Relaxed structures: Fm-3m YSe(100) on I-42d SiO2(110)

8 cells of YSe(100) on 5 of SiO2(110), with [010] along [3-3-1]; the film is strained by +0.5% and −4.9% in the plane and +0.5% along its normal. The learned potential PET-MAD placed the film on the substrate, for up to three pairs of terminations. DFT then relaxed up to 6 Å on each side of the interface, with the rest of the substrate held and the rest of the film rigid, and the same atoms of each slab alone.

The interface (110 O, 40 Se, 55 Si and 40 Y atoms), relaxed in r2SCAN+rVV10:
245
Lattice="4.4754 10.0349 0 -10.3247 5.0174 0 0 0 46.08" pbc="T T F"
O 0.726 2.079 6.584
O -4.574 7.096 6.584
O 0.452 7.096 6.584
O -4.848 12.114 6.584
O 0.177 12.114 6.584
Si -3.119 2.477 7.439
Si -8.419 7.495 7.439
Si -3.394 7.495 7.439
Si 1.631 7.495 7.439
Si -3.669 12.512 7.439
O -7.555 3.944 7.718
O -2.53 3.944 7.718
O -7.83 8.961 7.718
O -2.805 8.961 7.718
O 2.22 8.961 7.718
O -2.291 1.488 8.405
O -7.591 6.505 8.405
O -2.566 6.505 8.405
O 2.459 6.505 8.405
O -2.841 11.522 8.405
Si -7.795 4.988 8.928
Si -2.771 4.988 8.928
Si -8.07 10.005 8.928
Si -3.045 10.005 8.928
Si 1.98 10.005 8.928
O -9.3 4.742 9.46
O -4.275 4.742 9.46
O 0.75 4.742 9.46
O -4.549 9.76 9.46
O 0.476 9.76 9.46
O -6.785 4.736 10.156
O -1.76 4.736 10.156
O -7.06 9.754 10.156
O -2.035 9.754 10.156
O 2.99 9.754 10.156
Si -10.313 5.017 10.682
Si -5.288 5.017 10.682
Si -0.263 5.017 10.682
Si -5.563 10.035 10.682
Si -0.538 10.035 10.682
O 0.188 1.528 11.17
O -5.112 6.546 11.17
O -0.087 6.546 11.17
O -5.386 11.563 11.17
O -0.362 11.563 11.17
O -4.975 4.034 11.921
O 0.05 4.034 11.921
O -5.25 9.051 11.921
O -0.225 9.051 11.921
O -5.524 14.069 11.921
Si -5.162 2.509 12.412
Si -0.137 2.509 12.412
Si -5.437 7.526 12.412
Si -0.412 7.526 12.412
Si -5.712 12.544 12.412
O -1.65 2.238 12.903
O -6.95 7.256 12.903
O -1.925 7.255 12.903
O 3.1 7.255 12.903
O -2.199 12.273 12.903
O -4.162 2.238 13.648
O 0.863 2.238 13.648
O -4.437 7.255 13.648
O 0.588 7.255 13.648
O -4.712 12.273 13.648
Si -2.65 2.509 14.139
Si -7.95 7.526 14.139
Si -2.925 7.526 14.139
Si 2.1 7.526 14.139
Si -3.199 12.544 14.139
O -7.487 4.034 14.63
O -2.462 4.034 14.63
O -7.762 9.051 14.63
O -2.737 9.051 14.63
O 2.288 9.051 14.63
O -2.325 1.525 15.376
O -7.625 6.543 15.376
O -2.6 6.543 15.376
O 2.425 6.542 15.376
O -2.874 11.56 15.376
Si -7.812 5.017 15.867
Si -2.787 5.017 15.867
Si 2.238 5.017 15.867
Si -3.062 10.035 15.867
Si 1.963 10.035 15.867
O -9.325 4.747 16.357
O -4.3 4.747 16.357
O 0.725 4.747 16.357
O -4.574 9.764 16.357
O 0.45 9.764 16.357
O -6.812 4.747 17.103
O -1.787 4.747 17.103
O -7.087 9.764 17.103
O -2.062 9.764 17.103
O 2.963 9.764 17.103
Si 0 0 17.594
Si -5.3 5.017 17.594
Si -0.275 5.017 17.594
Si -5.574 10.035 17.594
Si -0.55 10.035 17.594
O 0.188 1.525 18.085
O -5.112 6.543 18.085
O -0.087 6.542 18.085
O -5.387 11.56 18.085
O -0.362 11.56 18.085
O -4.975 4.034 18.83
O 0.05 4.034 18.83
O -5.25 9.051 18.83
O -0.225 9.051 18.83
O -5.524 14.069 18.83
Si -5.162 2.509 19.321
Si -0.137 2.509 19.321
Si -5.437 7.526 19.321
Si -0.412 7.526 19.321
Si -5.712 12.544 19.321
O -1.679 2.318 19.751
O -6.935 7.222 19.844
O 3.088 7.3 19.805
O -2.213 12.295 19.759
O -1.916 7.239 19.863
O 0.566 7.129 20.533
O -4.747 12.153 20.531
O 0.867 2.238 20.564
O -4.146 2.32 20.592
O -4.421 7.33 20.566
Si 2.054 7.504 21.028
Si -3.259 12.56 20.956
Si -2.597 2.515 21.053
Si -7.937 7.475 21.092
Si -2.915 7.538 21.095
O -7.75 4.078 21.363
O 1.998 9.059 21.434
O -7.708 8.991 21.604
O -2.347 3.998 21.701
O -2.56 9.012 21.657
O -2.106 1.503 22.193
O -2.859 11.614 22.182
O -7.607 6.47 22.321
O -2.758 6.489 22.34
O 2.441 6.527 22.255
Si -7.864 4.922 22.746
Si 1.92 10.061 22.701
Si -7.971 10.03 22.811
Si -3.029 10.112 22.759
Si -2.656 4.998 22.905
O -4.544 9.737 23.123
O 0.372 10.303 23.142
O 0.83 4.706 23.348
O -9.274 4.791 23.482
O -6.626 4.337 23.644
O -3.949 4.469 23.779
O 2.888 9.455 23.806
O -6.965 9.829 24.05
O -2.046 10.199 24.052
Si -5.342 3.53 24.21
O -1.617 5.097 24.216
Si -0.627 11.027 24.201
Si -5.401 9.546 24.53
Si -6.002 14.588 24.648
Si 0.013 5.172 24.65
O 0.512 6.522 25.316
O -0.397 0.956 25.447
O -4.894 10.833 25.477
O -0.09 10.814 25.679
O -5.224 3.951 25.787
Y -3.265 4.984 26.094
Se 0.018 3.9 26.609
Y -5.43 12.529 26.657
Y -4.261 9.141 27.036
Y -0.906 1.325 27.387
Y 0.876 6.479 27.437
Se -1.73 7.649 27.56
Y -0.271 10.225 27.631
Se -8.721 4.97 27.74
Se -5.159 6.536 27.705
Se 2.305 8.857 27.673
Y -6.098 3.908 27.84
Y -7.852 7.687 27.825
Se -6.815 10.279 27.813
Se -2.869 11.458 27.776
Se -3.37 2.797 27.894
Se 1.04 6.377 30.518
Y -1.522 7.66 30.536
Se -4.08 8.946 30.528
Se -1.07 1.306 30.571
Y 0.039 3.816 30.64
Y -8.794 5.097 30.623
Se -2.546 5.123 30.622
Y -5.133 6.404 30.608
Se -7.708 7.608 30.649
Y 2.254 8.842 30.592
Se -0.309 10.129 30.59
Se -5.478 12.629 30.58
Y -3.64 2.605 30.693
Se -6.214 3.878 30.671
Y -6.707 10.159 30.65
Y -2.866 11.416 30.65
Y -1.088 1.343 33.516
Se -3.67 2.597 33.516
Y -6.251 3.851 33.516
Se 0.031 3.851 33.516
Se -8.832 5.106 33.516
Y -2.551 5.106 33.516
Se -5.132 6.36 33.516
Y 1.149 6.36 33.516
Y -7.713 7.614 33.516
Se -1.432 7.614 33.516
Y -4.013 8.869 33.516
Se 2.268 8.869 33.516
Se -6.594 10.123 33.516
Y -0.313 10.123 33.516
Se -2.894 11.377 33.516
Y -5.475 12.632 33.516
Se -1.09 1.336 36.307
Se -6.253 3.845 36.307
Se -2.553 5.099 36.307
Se 1.148 6.354 36.307
Se -7.715 7.608 36.307
Se -4.015 8.863 36.307
Se -0.315 10.117 36.307
Se -5.477 12.626 36.307
Y -3.67 2.589 36.493
Y 0.03 3.843 36.493
Y -8.833 5.097 36.493
Y -5.133 6.352 36.493
Y -1.433 7.606 36.493
Y 2.267 8.86 36.493
Y -6.595 10.115 36.493
Y -2.895 11.369 36.493
Y -1.088 1.337 39.041
Y -6.25 3.846 39.041
Y -2.55 5.101 39.041
Y 1.15 6.355 39.041
Y -7.713 7.609 39.041
Y -4.013 8.864 39.041
Y -0.312 10.118 39.041
Y -5.475 12.627 39.041
Se -3.67 2.593 39.495
Se 0.03 3.847 39.495
Se -8.832 5.101 39.495
Se -5.132 6.356 39.495
Se -1.432 7.61 39.495
Se 2.268 8.864 39.495
Se -6.594 10.119 39.495
Se -2.894 11.373 39.495

The strained slab of Fm-3m YSe(100) alone (40 Se and 40 Y atoms), relaxed in r2SCAN+rVV10:
80
Lattice="4.4754 10.0349 0 -10.3247 5.0174 0 0 0 25.6" pbc="T T F"
Se -3.675 2.641 6.738
Se 0.024 3.895 6.738
Se -8.837 5.149 6.739
Se -5.138 6.404 6.739
Se -1.437 7.658 6.739
Se 2.262 8.913 6.739
Se -6.6 10.167 6.739
Se -2.9 11.421 6.739
Y -1.094 1.387 7.247
Y -6.256 3.895 7.247
Y -2.556 5.149 7.247
Y 1.144 6.404 7.247
Y -7.719 7.658 7.247
Y -4.018 8.912 7.247
Y -0.319 10.167 7.247
Y -5.482 12.676 7.247
Y -3.676 2.641 9.744
Y 0.025 3.895 9.744
Y -8.838 5.15 9.745
Y -5.137 6.404 9.745
Y -1.438 7.658 9.745
Y 2.263 8.912 9.745
Y -6.601 10.167 9.745
Y -2.899 11.421 9.745
Se -1.094 1.387 10.019
Se -6.257 3.895 10.02
Se -2.556 5.149 10.02
Se 1.143 6.404 10.02
Se -7.718 7.658 10.02
Se -4.019 8.913 10.02
Se -0.318 10.167 10.02
Se -5.48 12.675 10.02
Y -1.095 1.39 12.81
Se -3.676 2.644 12.81
Y -6.257 3.899 12.81
Se 0.024 3.899 12.81
Se -8.838 5.153 12.81
Y -2.557 5.153 12.81
Se -5.138 6.407 12.81
Y 1.143 6.407 12.81
Y -7.719 7.662 12.81
Se -1.438 7.662 12.81
Y -4.019 8.916 12.81
Se 2.262 8.916 12.81
Se -6.6 10.17 12.81
Y -0.319 10.17 12.81
Se -2.9 11.425 12.81
Y -5.481 12.679 12.81
Se -1.096 1.384 15.601
Se -6.259 3.892 15.601
Se -2.559 5.147 15.601
Se 1.141 6.401 15.601
Se -7.721 7.655 15.601
Se -4.021 8.91 15.601
Se -0.321 10.164 15.601
Se -5.483 12.673 15.601
Y -3.677 2.636 15.787
Y 0.023 3.89 15.787
Y -8.839 5.145 15.787
Y -5.139 6.399 15.787
Y -1.439 7.654 15.787
Y 2.261 8.908 15.787
Y -6.601 10.162 15.787
Y -2.901 11.417 15.787
Y -1.094 1.385 18.335
Y -6.256 3.893 18.335
Y -2.556 5.148 18.335
Y 1.144 6.402 18.335
Y -7.719 7.657 18.335
Y -4.019 8.911 18.335
Y -0.319 10.165 18.335
Y -5.481 12.674 18.335
Se -3.676 2.64 18.789
Se 0.024 3.894 18.789
Se -8.838 5.149 18.789
Se -5.138 6.403 18.789
Se -1.438 7.657 18.789
Se 2.262 8.912 18.789
Se -6.6 10.166 18.789
Se -2.9 11.421 18.789
